Relaxed structures: Fd-3m La2Hf2O7(110) on Pm-3m PbTiO3(110)

1 cell of La2Hf2O7(110) on 4 of PbTiO3(110), with [1-10] along [001]; the film is strained by +3.5% and +3.5% in the plane and −2.2% along its normal. The learned potential PET-MAD placed the film on the substrate, for up to three pairs of terminations. DFT then relaxed up to 6 Å on each side of the interface, with the rest of the substrate held and the rest of the film rigid, and the same atoms of each slab alone.

The strained slab of Fd-3m La2Hf2O7(110) alone (20 Hf, 20 La and 70 O atoms), relaxed in r2SCAN+rVV10:
110
Lattice="7.8592 0 0 0 11.1145 0 0 0 32" pbc="T T F"
O 0.331 6.03 6.544
O 3.67 6.184 6.57
La 5.577 7.554 6.78
Hf 1.877 7.237 6.875
O 0.458 8.772 7.1
O 3.489 8.798 7.088
O 5.848 3.155 8.54
La 7.818 4.679 8.483
O 5.828 6.185 8.548
O 5.835 9.291 8.492
O 1.918 3.418 8.616
La 3.902 4.623 8.569
O 1.925 6.556 8.67
Hf 0.016 9.906 8.689
Hf 3.793 9.935 8.731
O 1.912 10.743 8.77
O 7.378 0.516 9.735
O 4.318 0.474 9.85
La 1.843 1.737 10.117
Hf 5.863 1.948 10.198
O 0.261 8.683 10.194
O 3.571 8.689 10.215
La 5.868 7.261 10.547
Hf 1.927 7.263 10.57
O 4.246 3.187 10.759
O 7.478 3.151 10.782
O 0.332 5.971 10.782
O 3.51 5.972 10.793
O 1.949 0.43 12.221
O 5.828 0.985 12.203
Hf 3.876 4.526 12.287
Hf 7.839 4.529 12.284
O 5.857 5.454 12.278
O 1.86 8.282 12.306
O 5.891 8.853 12.318
La 4.038 10.353 12.275
O 1.926 3.792 12.365
La 0.048 10.117 12.365
O 4.267 3.186 13.798
O 7.45 3.187 13.799
O 0.335 5.982 13.8
O 3.522 5.983 13.796
La 1.929 1.805 14.135
Hf 5.86 1.806 14.136
Hf 1.929 7.361 14.134
La 5.859 7.363 14.134
O 4.269 0.422 14.473
O 7.449 0.423 14.474
O 0.335 8.745 14.469
O 3.521 8.745 14.472
O 5.857 2.704 15.99
O 1.929 3.229 15.99
La 3.893 4.586 15.99
La 7.823 4.584 15.992
O 5.86 5.941 15.991
O 1.931 6.466 15.991
O 5.859 9.271 15.995
Hf 3.893 10.142 15.99
Hf 7.824 10.139 15.99
O 1.929 11.01 15.987
O 4.265 0.425 17.511
O 7.451 0.426 17.508
O 0.338 8.743 17.509
O 3.52 8.744 17.51
La 1.929 1.806 17.845
Hf 5.858 1.804 17.845
Hf 1.931 7.364 17.847
La 5.858 7.362 17.846
O 4.265 3.188 18.18
O 7.451 3.187 18.183
O 0.339 5.98 18.184
O 3.52 5.981 18.185
O 1.93 0.383 19.702
O 5.86 0.909 19.702
O 1.929 3.714 19.706
Hf 3.894 4.581 19.701
Hf 7.823 4.585 19.701
O 5.859 5.453 19.698
O 1.928 8.261 19.701
O 5.858 8.786 19.701
La 3.894 10.141 19.703
La 7.823 10.143 19.702
O 4.269 3.175 21.184
O 7.429 3.213 21.21
O 0.317 5.995 21.195
O 3.539 5.997 21.195
La 5.824 7.232 21.466
Hf 1.92 7.254 21.453
Hf 5.846 1.906 21.714
La 1.984 1.779 21.768
O 0.296 8.69 21.803
O 3.581 8.674 21.807
O 4.309 0.454 22.107
O 7.408 0.464 22.096
O 1.941 10.772 23.249
O 1.924 3.404 23.32
O 1.93 6.504 23.326
Hf 3.819 9.908 23.307
Hf 0.061 9.959 23.271
O 5.858 3.054 23.434
La 7.77 4.54 23.428
La 3.888 4.629 23.538
O 5.888 6.161 23.456
O 5.871 9.331 23.52
O 3.367 8.737 24.872
O 0.36 8.769 24.89
Hf 1.97 7.201 25.117
La 6.184 7.542 25.215
O 0.165 6.164 25.434
O 3.491 5.955 25.46
